Relaxed structures from a DFT study of the reaction Si-C + H2O → Si-OH + H-C of one molecule with one Si-C bond in amorphous SiBCN with 8% H (modelled as Si28B24N54C8H10)

They can include metastable forms, forms that only their symmetry keeps from distorting, and reference structures, such as a clean host or a free molecule. Many lattices were held, and may come from another functional. Learned potentials proposed many of the starting structures, and made any amorphous part.

A cell of the film with the gas or its products, at a minimum along the reaction's path (24 B, 8 C, 12 H, 54 N, 1 O and 28 Si atoms), relaxed in r2SCAN+rVV10:
127
Lattice="11.104 -0.0794 -0.009 -0.0814 11.1302 0.3757 -0.0096 0.3697 10.8631" pbc="T T T"
N 5.593 5.451 0.248
N 10.898 7.163 0.238
Si 5.936 3.795 0.273
C 2.491 7.496 0.443
N 9.074 8.916 0.521
N 3.853 10.124 0.453
N 10.763 3.267 0.704
N 2.253 4.746 0.732
B 8.112 7.792 0.682
N 10.915 10.33 1.069
H 5.463 5.798 1.205
B 2.203 6.104 1.228
Si 5.727 8.307 1.226
B 9.449 10.139 1.231
C 2.134 1.679 1.331
Si 3.902 2.221 1.338
Si 1.304 3.362 1.366
B 4.82 10.78 1.375
Si 2.933 8.979 1.526
N 8.936 0.018 1.721
N 4.632 0.775 1.813
Si 10.69 6.418 1.779
N 7.145 7.463 1.762
N 6.139 3.341 1.882
B 9.952 3.588 1.887
C 6.003 9.972 1.892
N 9.567 4.969 2.14
B 0.451 9.95 2.256
N 1.266 6.315 2.355
C 4.295 8.187 2.462
N 1.899 10.005 2.498
N 3.891 3.368 2.679
B 5.067 4.187 2.666
Si 2.077 0.518 2.81
N 9.914 7.458 2.796
Si 7.364 10.702 2.837
B 6.98 2.785 2.923
N 9.908 2.582 3.068
N 5.25 5.442 3.147
B 5.037 9.405 3.074
Si 10.029 0.099 3.208
N 1.154 3.365 3.182
B 8.473 5.035 3.181
B 0.188 2.294 3.289
B 9.58 8.755 3.301
N 0.474 0.941 3.433
N 10.643 9.667 3.386
Si 4.925 0.677 3.546
C 6.769 1.202 3.539
Si 7.327 7.432 3.55
N 7.821 3.789 3.568
Si 4.451 6.791 3.68
B 1.493 6.529 3.761
C 8.142 9.05 3.833
Si 2.765 2.952 3.884
B 9.834 6.578 3.946
N 3.222 1.229 4.002
N 8.428 6.151 4.134
H 1.873 9.382 4.322
N 4.877 10.082 4.38
Si 9.12 3.088 4.539
N 2.836 6.538 4.481
N 5.866 7.537 4.51
C 0.15 6.35 4.606
B 7.834 1.092 4.692
H 5.978 4.045 4.949
N 8.853 11.218 4.939
Si 0.631 4.564 5.141
H 3.112 9.828 5.102
B 8.131 9.934 5.076
O 2.135 9.792 5.168
N 2.322 3.879 5.271
Si 5.676 8.92 5.503
N 8.144 2.149 5.618
N 10.248 3.783 5.636
N 5.955 3.547 5.847
Si 2.873 5.412 5.817
N 7.118 9.703 6.072
H 1.111 9.04 6.176
B 7.33 3.162 6.264
Si 0.128 6.904 6.425
N 4.35 5.352 6.627
N 1.209 5.498 6.727
B 5.08 4.051 6.833
H 8.904 6.664 6.829
N 4.813 8.267 6.827
N 0.673 8.467 6.925
H 7.099 10.216 6.95
N 9.768 6.204 7.119
Si 9.653 4.467 7.183
N 7.989 3.976 7.319
H 4.144 8.858 7.327
Si 4.893 6.701 7.585
H 4.565 0.996 7.785
B 1.052 4.802 8.054
N 5.35 3.5 8.171
N 10.884 4.09 8.415
N 6.325 6.173 8.434
Si 6.788 4.453 8.501
Si 1.152 8.877 8.541
N 4.272 1.216 8.739
N 2.282 5.032 8.765
B 2.444 6.458 8.83
N 3.723 7.015 8.801
N 2.805 9.592 8.967
B 4.667 2.571 9.114
N 1.25 7.25 9.145
H 9.361 1.385 9.558
N 10.378 1.462 9.575
H 8.531 7.5 9.564
N 11.013 9.563 9.562
Si 3.172 11.066 9.828
N 1.78 0.618 9.872
Si 11 3.071 9.861
Si 3.718 8.322 9.919
Si 6.329 6.898 10.038
N 1.591 3.02 10.053
N 7.275 3.934 10.062
Si 2.804 4.243 10.162
Si 0.119 11.219 10.304
H 8.098 4.407 10.449
N 7.966 7.302 10.389
N 5.403 8.366 10.38
C 4.373 3.278 10.527
B 1.132 7.539 10.548
B 1.88 1.776 10.727
B 10.298 8.778 10.65

A cell of the film after the reaction (24 B, 8 C, 12 H, 54 N, 1 O and 28 Si atoms), relaxed in r2SCAN+rVV10:
127
Lattice="11.104 -0.0794 -0.009 -0.0814 11.1302 0.3757 -0.0096 0.3697 10.8631" pbc="T T T"
Si 5.97 3.793 0.326
N 5.675 5.452 0.372
C 2.383 7.467 0.468
N 9.07 8.96 0.544
N 3.804 9.995 0.583
N 10.858 3.416 0.746
N 2.405 4.765 0.686
B 8.105 7.835 0.721
H 1.672 8.299 0.763
N 10.88 10.394 1.118
B 2.094 6.052 1.182
H 5.625 5.779 1.346
Si 5.721 8.321 1.296
B 9.427 10.173 1.273
C 2.127 1.923 1.411
Si 3.953 2.287 1.435
B 4.749 10.732 1.468
Si 1.35 3.641 1.569
Si 10.585 6.347 1.716
N 8.923 0.015 1.806
N 7.161 7.503 1.815
N 4.533 0.747 1.895
N 6.079 3.253 1.933
B 9.934 3.641 1.872
Si 2.845 8.934 2.013
C 5.98 9.981 1.977
N 9.411 4.98 2.063
N 1.099 5.952 2.24
B 0.456 10.116 2.298
N 1.899 10.289 2.516
C 4.345 8.108 2.554
Si 2.077 0.707 2.812
N 3.898 3.402 2.83
B 5.101 4.18 2.764
N 9.964 7.465 2.783
Si 7.342 10.71 2.917
B 6.953 2.751 2.984
N 9.909 2.673 3.071
B 8.403 5.037 3.17
N 5.404 5.424 3.215
O 1.718 8.077 3.227
B 5.059 9.371 3.166
Si 10.029 0.099 3.281
B 0.159 2.353 3.348
B 9.609 8.75 3.31
N 1.153 3.417 3.392
N 10.688 9.679 3.445
N 0.446 1.001 3.476
Si 4.887 0.635 3.626
C 6.745 1.184 3.616
N 7.782 3.784 3.595
Si 7.349 7.428 3.609
H 1.056 8.681 3.635
B 1.515 6.663 3.655
Si 4.514 6.715 3.779
B 9.872 6.571 3.94
C 8.185 9.035 3.892
N 3.195 1.218 4.112
Si 2.8 2.946 4.055
N 8.463 6.145 4.137
N 2.908 6.352 4.455
N 4.877 10.051 4.452
N 8.935 0.094 4.631
Si 9.113 3.138 4.563
C 0.196 6.341 4.571
N 5.91 7.521 4.601
B 7.833 1.107 4.757
H 5.998 4.118 5.021
Si 0.668 4.537 5.076
B 8.139 9.927 5.131
N 2.337 3.811 5.457
N 10.265 3.817 5.648
Si 5.666 8.908 5.578
N 8.16 2.182 5.654
N 5.978 3.593 5.906
Si 2.889 5.378 5.874
N 7.12 9.698 6.122
H 0.725 9.254 6.156
B 7.353 3.2 6.311
Si 0.176 6.926 6.389
N 4.353 5.357 6.734
N 1.251 5.575 6.751
H 8.943 6.7 6.773
B 5.1 4.059 6.91
N 4.818 8.262 6.912
N 0.73 8.547 6.892
H 7.099 10.224 6.993
N 9.804 6.257 7.097
Si 9.691 4.515 7.196
N 8.024 4.015 7.361
H 4.147 8.865 7.392
Si 4.882 6.707 7.694
H 4.596 0.902 7.942
B 1.083 4.865 8.061
N 5.396 3.458 8.226
N 10.917 4.165 8.441
N 6.31 6.158 8.53
Si 1.169 8.954 8.549
Si 6.818 4.446 8.561
N 2.313 5.083 8.787
N 4.305 1.177 8.882
B 2.466 6.5 8.854
N 3.728 7.08 8.931
N 1.23 7.291 9.075
N 2.78 9.648 9.057
B 4.715 2.544 9.197
H 9.395 1.493 9.572
N 10.411 1.553 9.637
H 8.502 7.554 9.593
N -0.076 9.712 9.609
Si -0.024 3.237 9.907
N 1.657 3.022 9.975
Si 3.712 8.426 10.038
Si 3.158 11.076 9.997
N 1.798 0.652 10.071
N 7.319 3.931 10.123
Si 2.86 4.225 10.141
Si 6.327 6.899 10.12
N 7.956 7.353 10.43
Si 0.128 11.301 10.369
H 8.131 4.429 10.503
B 1.009 7.444 10.459
N 5.395 8.366 10.467
C 4.423 3.285 10.579
B 10.267 8.821 10.638
B 1.886 1.89 10.828
N 10.801 7.517 11.036

A cell of the film with the gas or its products, at a minimum along the reaction's path (24 B, 8 C, 12 H, 54 N, 1 O and 28 Si atoms), relaxed in r2SCAN+rVV10:
127
Lattice="11.104 -0.0794 -0.009 -0.0814 11.1302 0.3757 -0.0096 0.3697 10.8631" pbc="T T T"
N 10.897 7.159 0.32
Si 5.935 3.796 0.387
N 5.595 5.451 0.365
C 2.485 7.497 0.541
N 9.07 8.919 0.601
N 3.848 10.107 0.577
N 10.774 3.259 0.813
N 2.261 4.738 0.849
B 8.119 7.78 0.791
N 10.936 10.296 1.198
H 5.462 5.794 1.324
B 2.2 6.102 1.327
Si 5.734 8.298 1.332
B 9.463 10.129 1.342
C 2.138 1.682 1.444
Si 3.914 2.214 1.464
Si 1.308 3.362 1.492
B 4.82 10.769 1.492
Si 2.929 8.967 1.663
N 4.616 0.755 1.94
Si 10.689 6.417 1.87
N 7.153 7.457 1.871
N 6.118 3.317 1.993
B 9.955 3.58 1.99
C 6.012 9.97 1.978
N 9.567 4.962 2.236
N 8.863 11.126 2.213
B 0.463 9.923 2.406
N 1.263 6.317 2.451
C 4.309 8.167 2.563
N 1.908 9.984 2.666
N 3.892 3.329 2.831
B 5.057 4.166 2.791
Si 2.077 0.501 2.902
N 9.908 7.455 2.886
B 6.972 2.769 3.032
Si 7.363 10.688 2.95
N 9.908 2.577 3.173
N 5.241 5.428 3.247
B 5.038 9.394 3.175
Si 10.025 0.079 3.328
N 1.15 3.354 3.312
B 8.471 5.027 3.277
B 0.181 2.28 3.402
B 9.574 8.743 3.421
N 0.472 0.925 3.545
N 10.642 9.648 3.528
Si 4.916 0.642 3.671
C 6.765 1.191 3.653
N 7.817 3.781 3.661
Si 7.321 7.421 3.665
Si 4.454 6.78 3.792
B 1.495 6.527 3.859
Si 2.756 2.913 4.022
B 9.834 6.569 4.035
C 8.136 9.038 3.951
N 3.19 1.174 4.14
N 8.431 6.141 4.232
N 4.901 10.059 4.47
Si 9.116 3.087 4.641
N 2.835 6.522 4.583
N 5.865 7.514 4.63
C 0.152 6.344 4.698
B 7.831 1.082 4.809
H 5.981 4.026 5.064
N 8.849 11.205 5.056
Si 0.633 4.551 5.229
B 8.114 9.923 5.198
N 2.319 3.86 5.398
Si 5.661 8.915 5.611
N 8.149 2.149 5.723
N 10.247 3.785 5.737
Si 2.875 5.401 5.923
N 5.959 3.534 5.966
H 0.79 9.158 6.205
N 7.1 9.705 6.19
B 7.337 3.152 6.38
Si 0.145 6.9 6.51
N 4.348 5.339 6.742
N 1.216 5.507 6.833
B 5.083 4.041 6.948
H 8.919 6.675 6.927
N 4.804 8.251 6.934
N 0.732 8.492 6.977
H 7.107 10.193 7.089
N 9.783 6.214 7.216
Si 9.658 4.471 7.284
N 7.996 3.977 7.429
H 4.142 8.848 7.434
Si 4.895 6.693 7.695
H 4.578 0.986 7.91
B 1.05 4.806 8.163
N 5.355 3.492 8.288
N 10.885 4.088 8.52
N 6.327 6.164 8.544
Si 6.795 4.447 8.614
Si 1.181 8.908 8.625
N 4.315 1.196 8.876
N 2.272 5.042 8.885
B 2.448 6.467 8.93
N 3.731 7.011 8.919
N 2.822 9.602 9.07
H 6.666 0.32 9.162
B 4.68 2.57 9.239
N 1.255 7.282 9.212
O 7.444 11.129 9.218
H 9.396 1.334 9.454
N 10.388 1.447 9.68
H 8.542 7.471 9.674
N 11.026 9.572 9.653
H 7.661 10.389 9.81
N 1.793 0.614 9.994
Si 11.001 3.056 9.965
Si 3.727 8.323 10.03
Si 3.182 11.06 9.955
Si 6.331 6.889 10.147
N 1.597 3.013 10.152
N 7.273 3.931 10.178
Si 2.802 4.239 10.273
Si 0.13 11.216 10.428
N 7.97 7.289 10.499
N 5.415 8.366 10.482
C 4.373 3.275 10.645
H 8.106 4.383 10.565
B 1.131 7.554 10.629
B 10.302 8.778 10.735
B 1.889 1.778 10.84

A cell of the film after the reaction (24 B, 8 C, 12 H, 54 N, 1 O and 28 Si atoms), relaxed in r2SCAN+rVV10:
127
Lattice="11.104 -0.0794 -0.009 -0.0814 11.1302 0.3757 -0.0096 0.3697 10.8631" pbc="T T T"
N 10.864 7.147 0.244
Si 5.986 3.786 0.381
N 5.779 5.447 0.394
C 2.441 7.518 0.454
B 8.089 7.951 0.61
N 9.152 8.984 0.557
N 4.024 10.085 0.576
N 10.801 3.288 0.771
N 2.269 4.763 0.787
Si 5.672 8.626 0.936
N 10.958 10.362 1.194
H 5.671 5.86 1.324
B 2.177 6.132 1.252
B 9.481 10.185 1.306
C 2.181 1.745 1.437
Si 3.975 2.25 1.472
Si 1.33 3.406 1.471
Si 2.939 8.992 1.611
B 4.904 10.782 1.589
N 7.111 7.663 1.674
N 8.97 0.052 1.838
Si 10.662 6.44 1.801
B 9.963 3.611 1.941
H 6.841 9.395 1.946
N 4.615 0.758 1.99
N 6.099 3.289 1.999
N 9.54 4.988 2.175
C 6.04 10.027 2.345
N 1.238 6.334 2.382
C 4.306 8.21 2.418
B 0.501 9.974 2.378
N 1.944 10.048 2.604
N 3.89 3.408 2.812
B 5.077 4.21 2.792
N 9.906 7.494 2.818
Si 2.106 0.551 2.873
N 9.918 2.624 3.131
B 6.949 2.79 3.069
Si 7.433 10.879 3.101
B 8.441 5.057 3.214
Si 10.075 0.101 3.301
N 1.151 3.408 3.278
N 5.324 5.46 3.279
B 0.19 2.326 3.363
Si 7.351 7.534 3.44
B 9.632 8.783 3.385
B 5.157 9.151 3.408
N 0.494 0.976 3.515
N 10.707 9.678 3.518
N 7.819 3.807 3.648
Si 4.422 6.818 3.606
Si 4.868 0.618 3.738
C 6.737 1.255 3.733
B 1.473 6.555 3.787
C 8.216 9.06 3.926
Si 2.755 2.961 3.992
B 9.798 6.613 3.969
N 3.178 1.239 4.137
N 8.366 6.21 4.117
N 5.817 7.859 4.304
N 2.837 6.538 4.485
N 8.934 0.108 4.633
Si 9.136 3.128 4.601
C 0.129 6.385 4.643
N 4.765 10.088 4.625
B 7.853 1.133 4.831
H 6.025 4.053 5.039
Si 0.634 4.596 5.177
B 8.156 9.922 5.163
N 2.307 3.893 5.363
Si 5.664 9.003 5.628
N 8.216 2.181 5.724
N 10.255 3.833 5.695
Si 2.89 5.428 5.848
N 6 3.538 5.927
H 0.8 9.189 6.147
N 7.16 9.698 6.177
B 7.374 3.179 6.357
Si 0.141 6.932 6.462
N 4.365 5.311 6.66
N 1.22 5.544 6.78
B 5.097 4.015 6.897
H 8.916 6.692 6.898
N 4.898 8.188 6.899
N 0.729 8.528 6.923
H 7.155 10.251 7.031
N 9.785 6.235 7.177
Si 9.668 4.492 7.253
H 4.133 8.731 7.309
N 8.015 3.988 7.413
Si 4.904 6.631 7.649
H 4.6 0.992 7.877
B 1.047 4.788 8.093
N 5.36 3.463 8.238
N 10.891 4.08 8.47
N 6.306 6.098 8.516
Si 6.795 4.404 8.593
Si 1.188 8.93 8.572
N 3.64 6.974 8.74
N 4.319 1.201 8.836
N 2.25 5 8.832
B 2.376 6.426 8.819
N 2.837 9.609 9.029
N 1.218 7.282 9.13
B 4.697 2.558 9.21
H 9.452 1.331 9.549
H 8.489 7.638 9.476
N 10.46 1.446 9.647
N -0.025 9.676 9.641
Si 11.048 3.062 9.928
Si 3.627 8.228 9.89
H 6.576 9.945 9.934
Si 3.272 11.042 9.946
N 1.89 0.567 10.072
N 1.635 2.979 10.1
N 7.295 3.865 10.145
Si 6.338 6.884 10.08
Si 2.814 4.229 10.228
N 7.934 7.473 10.313
N 5.259 8.211 10.29
Si 0.204 11.221 10.431
H 8.144 4.312 10.502
C 4.41 3.291 10.621
B 1.09 7.55 10.552
B 10.327 8.806 10.697
B 1.945 1.782 10.847
O 6.616 10.182 10.869

A cell of the film with the gas or its products, at a minimum along the reaction's path (24 B, 8 C, 12 H, 54 N, 1 O and 28 Si atoms), relaxed in r2SCAN+rVV10:
127
Lattice="10.8707 -0.2289 -0.0519 -0.2231 10.5665 0.1916 -0.0563 0.1841 11.2328" pbc="T T T"
H 7.098 0.183 0.001
H 8.851 4.269 0.136
N 10.758 0.02 0.327
Si 4.924 7.103 0.438
N 2.189 1.042 0.605
N 3.157 4.361 0.563
H 2.357 3.752 0.667
Si 8.432 2.125 0.814
N 9.124 3.677 0.923
B 0.808 1.217 0.961
N 6.631 7.364 0.954
N 8.669 8.895 1.043
B 9.315 10.217 1.169
Si 5.523 2.989 1.476
N 3.75 6.866 1.607
N 8.94 0.73 1.71
N 6.879 1.942 1.688
N 4.117 10.118 1.683
Si 3.218 0.811 1.953
N 0.561 2.102 2.049
Si 3.824 5.158 1.97
B 9.305 4.316 2.227
Si 7.067 5.959 2.188
C 5.621 4.675 2.348
Si 7.541 8.407 2.293
N 4.251 2.169 2.489
H 7.231 3.386 2.502
N 8.729 5.582 2.531
Si 7.553 0.727 2.728
N 6.678 9.743 2.826
B 0.468 3.151 3.043
B 0.64 1.067 3.122
Si 4.989 9.627 3.1
N 10.033 3.52 3.224
Si 3.162 7.157 3.182
N 2.762 5.392 3.344
H 0.854 7.511 3.346
C 2.047 0.464 3.405
O 7.501 3.654 3.397
N 1.734 8.002 3.525
C 7.329 7.203 3.607
H 7.588 2.68 3.791
N 4.5 8.152 3.797
N 5.214 0.22 4.149
N 10.506 0.849 4.085
Si 4.736 1.829 4.181
B 8.491 6.172 4.151
N 7.933 1.533 4.272
B 2.313 1.832 4.306
Si 9.554 2.282 4.319
C 1.479 3.13 4.297
B 2.489 4.374 4.422
Si 6.304 4.49 4.392
Si 1.578 9.39 4.494
Si 5.819 7.381 4.62
N 9.759 6.682 4.845
N 5.226 5.806 4.856
H 10.372 5.874 4.976
N 7.804 5.157 5.117
N -0.025 9.482 5.181
B 0.13 0.314 5.291
N 3.391 1.739 5.27
C 5.792 2.848 5.294
H 5.091 10.328 5.251
B 7.081 1.9 5.487
N 3.29 4.472 5.593
B 4.046 5.732 5.627
B 0.672 2.552 5.702
N 10.162 2.787 5.859
N 2.546 9.375 5.923
Si 10.172 7.918 5.954
N 6.097 8.025 6.248
Si 2.851 0.452 6.29
C 0.991 1.117 6.415
Si 4.337 3.459 6.497
B 7.949 5.211 6.541
B 7.487 7.698 6.647
N 7.77 1.421 6.651
C 3.696 6.745 6.734
N 8.643 8.579 6.727
N 0.676 7.562 6.979
Si 2.388 7.994 7.007
B 5.034 7.48 7.065
Si 9.097 2.549 7.152
N 7.669 6.418 7.328
N 8.132 3.97 7.362
N 5.233 4.679 7.451
H 0.508 6.673 7.456
N 3.944 0.207 7.611
B 7.208 1.128 7.94
N 3.547 2.771 7.916
B 4.263 5.726 8.057
Si 0.342 0.74 8.165
Si 6.613 3.982 8.186
Si 8.581 9.252 8.347
N 9.935 1.733 8.519
N 5.165 7.142 8.546
Si 4.545 1.52 8.551
C 6.26 2.151 8.646
N 2.924 8.585 8.612
N 8.01 0.151 8.678
N 10.194 9.596 8.717
B 2.735 10.041 8.682
B 2.913 3.673 8.874
Si 6.942 6.673 8.865
H -0.032 9.041 8.85
N 1.822 0.282 9.056
N 3.335 5.047 9.151
B 4.139 8.101 9.246
B 8.773 1.248 9.329
N 7.751 8.098 9.494
N 6.914 5.096 9.563
N 2.008 2.956 9.737
B 6.673 2.437 10.121
N 4.159 0.912 10.152
Si 2.478 1.356 10.207
N 8.045 2.009 10.395
H 1.449 3.503 10.381
B 5.91 4.776 10.543
B 3.635 5.121 10.572
N 4.416 8.544 10.594
N 4.928 5.779 10.917
N 5.829 3.381 10.974
Si 7.377 8.736 11.06
N 6.318 10.096 11.153
Si 4.624 10.162 11.247
H 0.044 10.305 11.197

A cell of the film with the gas or its products, at a minimum along the reaction's path (24 B, 8 C, 12 H, 54 N, 1 O and 28 Si atoms), relaxed in r2SCAN+rVV10:
127
Lattice="10.8707 -0.2289 -0.0519 -0.2231 10.5665 0.1916 -0.0563 0.1841 11.2328" pbc="T T T"
H 7.12 0.203 0.046
H 8.903 4.243 0.116
H 1.639 4.869 0.242
N 2.653 4.843 0.288
N 10.774 -0.057 0.352
Si 4.952 7.103 0.439
N 2.221 0.935 0.625
Si 8.446 2.112 0.818
N 9.205 3.638 0.883
N 6.603 7.401 0.923
B 0.835 1.137 0.966
N 8.678 8.836 1.059
B 9.315 10.162 1.192
Si 5.518 2.907 1.433
N 3.715 6.985 1.579
N 8.947 0.705 1.699
N 6.905 1.954 1.693
Si 3.519 5.271 1.726
N 4.187 10.065 1.708
Si 3.251 0.734 1.976
N 0.571 2.038 2.039
C 5.236 4.626 2.019
B 9.373 4.249 2.193
Si 7.523 8.247 2.26
Si 7.014 5.542 2.439
N 4.276 2.091 2.493
N 8.764 5.463 2.557
Si 7.577 0.739 2.74
N 6.788 9.671 2.909
B 0.492 3.087 3.025
B 0.636 1.037 3.138
H 5.04 4.419 3.069
Si 5.084 9.585 3.12
N 10.065 3.479 3.209
Si 3.204 7.185 3.183
N 2.73 5.42 3.3
H 0.9 7.524 3.337
C 2.062 0.451 3.432
O 6.953 4.037 3.443
H 7.508 3.194 3.493
N 1.773 8.015 3.544
C 7.339 7.027 3.605
N 4.57 8.102 3.825
N 10.502 0.853 4.114
N 5.283 0.2 4.16
Si 4.793 1.806 4.176
N 7.924 1.756 4.195
B 8.592 6.098 4.155
B 2.351 1.82 4.299
Si 9.56 2.313 4.339
C 1.512 3.11 4.269
B 2.502 4.368 4.364
Si 1.599 9.394 4.508
Si 5.877 7.308 4.622
N 9.841 6.696 4.779
N 5.333 5.7 4.855
H 10.509 5.927 4.886
Si 6.497 4.445 5.013
N 0.005 9.489 5.201
B 0.153 0.32 5.309
N 3.436 1.74 5.275
N 8.078 5.043 5.308
H 5.224 10.326 5.262
C 5.804 2.755 5.423
B 7.155 1.913 5.473
N 3.323 4.438 5.537
B 4.093 5.676 5.593
B 0.713 2.545 5.7
N 10.221 2.806 5.876
Si 10.216 7.909 5.94
N 2.583 9.364 5.919
N 6.173 7.957 6.239
Si 2.888 0.435 6.292
C 1.033 1.113 6.425
Si 4.294 3.351 6.472
N 7.866 1.432 6.624
C 3.753 6.736 6.647
B 8.169 5.185 6.742
B 7.552 7.646 6.671
N 8.694 8.535 6.729
N 0.724 7.524 6.941
B 5.082 7.458 7.035
Si 2.429 7.97 6.977
Si 9.187 2.526 7.19
N 5.284 4.62 7.377
N 7.732 6.392 7.405
H 0.565 6.623 7.4
N 8.246 3.944 7.539
N 3.98 0.173 7.609
B 7.263 1.116 7.903
N 3.556 2.725 7.916
B 4.298 5.692 7.962
Si 0.386 0.707 8.182
Si 6.64 3.948 8.216
Si 8.615 9.225 8.355
N 5.179 7.115 8.51
N 8.05 0.14 8.649
Si 4.576 1.481 8.555
N 9.993 1.695 8.551
C 6.29 2.116 8.617
N 2.944 8.547 8.584
N 10.233 9.559 8.713
B 2.766 10.008 8.673
B 2.948 3.638 8.87
Si 6.935 6.668 8.907
H 0.004 9.002 8.852
N 3.314 5.056 8.992
N 1.864 0.254 9.061
B 4.163 8.081 9.223
B 8.801 1.23 9.339
N 7.749 8.101 9.497
N 6.846 5.084 9.583
N 2.152 2.923 9.836
B 6.68 2.402 10.099
N 4.205 0.863 10.154
Si 2.535 1.298 10.236
N 8.056 1.998 10.386
B 3.471 5.32 10.406
B 5.805 4.744 10.519
N 4.46 8.534 10.556
H 1.892 3.445 10.663
N 5.777 3.329 10.93
N 4.811 5.77 10.86
Si 7.374 8.736 11.075
N 6.36 10.126 11.147
H 0.053 10.212 11.238
Si 4.673 10.128 11.251

A cell of the film after the reaction (24 B, 8 C, 12 H, 54 N, 1 O and 28 Si atoms), relaxed in r2SCAN+rVV10:
127
Lattice="10.8707 -0.2289 -0.0519 -0.2231 10.5665 0.1916 -0.0563 0.1841 11.2328" pbc="T T T"
H 8.922 4.284 0.112
N 10.743 -0.009 0.332
H 1.655 4.839 0.282
N 2.67 4.827 0.31
Si 4.951 7.11 0.443
N 2.201 0.94 0.621
Si 8.45 2.158 0.841
N 9.197 3.686 0.894
N 6.607 7.409 0.927
B 0.817 1.168 0.96
N 8.671 8.868 1.056
B 9.294 10.198 1.184
Si 5.468 2.919 1.409
N 3.721 6.987 1.586
N 8.918 0.733 1.699
Si 3.54 5.273 1.743
N 4.166 10.064 1.706
N 6.918 2.068 1.789
Si 3.231 0.734 1.97
N 0.563 2.067 2.037
C 5.268 4.631 2.036
B 9.38 4.298 2.205
Si 7.523 8.281 2.261
Si 7.064 5.603 2.413
N 4.261 2.095 2.475
N 8.829 5.554 2.537
Si 7.572 0.745 2.771
H 7.061 3.201 2.883
N 6.761 9.693 2.889
B 0.464 3.106 3.037
B 0.634 1.06 3.132
H 5.089 4.431 3.092
Si 5.065 9.583 3.118
N 10.026 3.481 3.215
Si 3.202 7.19 3.19
N 2.737 5.431 3.306
H 0.901 7.545 3.333
C 2.056 0.471 3.43
O 7.119 4.078 3.402
N 1.776 8.033 3.543
C 7.36 7.064 3.608
N 4.577 8.093 3.829
N 10.508 0.876 4.105
N 5.239 0.194 4.156
Si 4.783 1.809 4.168
B 8.623 6.142 4.151
N 7.928 1.615 4.254
B 2.341 1.844 4.301
Si 9.508 2.306 4.333
C 1.498 3.135 4.274
B 2.502 4.382 4.37
Si 1.596 9.413 4.506
Si 5.892 7.304 4.626
N 9.864 6.728 4.789
Si 6.568 4.417 4.946
N 5.381 5.683 4.857
H 10.522 5.953 4.905
N 0.005 9.512 5.203
B 0.15 0.344 5.304
N 3.432 1.761 5.271
N 8.104 5.08 5.303
H 5.161 10.321 5.262
C 5.823 2.762 5.391
B 7.154 1.874 5.479
N 3.342 4.447 5.527
B 4.132 5.671 5.583
B 0.691 2.562 5.695
N 10.191 2.802 5.869
N 2.586 9.384 5.914
Si 10.226 7.935 5.953
N 6.182 7.962 6.241
Si 2.882 0.457 6.291
C 1.025 1.135 6.425
Si 4.308 3.369 6.468
C 3.769 6.739 6.637
N 7.856 1.435 6.661
B 8.166 5.203 6.736
B 7.559 7.659 6.679
N 8.699 8.552 6.742
N 0.736 7.547 6.948
B 5.092 7.46 7.036
Si 2.445 7.981 6.965
Si 9.174 2.533 7.195
N 5.274 4.627 7.395
N 7.739 6.405 7.414
H 0.574 6.648 7.407
N 8.231 3.955 7.527
N 3.979 0.188 7.604
B 7.259 1.125 7.933
N 3.554 2.738 7.909
B 4.295 5.698 7.967
Si 0.381 0.726 8.182
Si 6.635 3.959 8.216
Si 8.616 9.241 8.367
N 5.183 7.121 8.514
Si 4.567 1.493 8.558
N 9.989 1.718 8.565
C 6.28 2.125 8.631
N 2.956 8.557 8.574
N 8.054 0.153 8.687
N 10.233 9.577 8.721
B 2.767 10.017 8.663
H 0.009 9.022 8.847
B 2.945 3.648 8.867
Si 6.938 6.675 8.912
N 3.307 5.066 9.002
N 1.864 0.261 9.052
B 4.167 8.088 9.222
B 8.805 1.249 9.361
N 7.75 8.11 9.503
N 6.847 5.09 9.592
N 2.148 2.928 9.831
B 6.67 2.418 10.105
N 4.196 0.872 10.158
Si 2.525 1.302 10.233
N 8.041 2.02 10.416
B 3.469 5.319 10.417
B 5.801 4.755 10.523
N 4.451 8.536 10.56
H 1.883 3.449 10.656
N 5.759 3.335 10.93
N 4.81 5.775 10.87
Si 7.37 8.75 11.074
N 6.345 10.133 11.147
H 7.07 0.417 11.171
H 0.018 10.257 11.219
Si 4.659 10.132 11.251
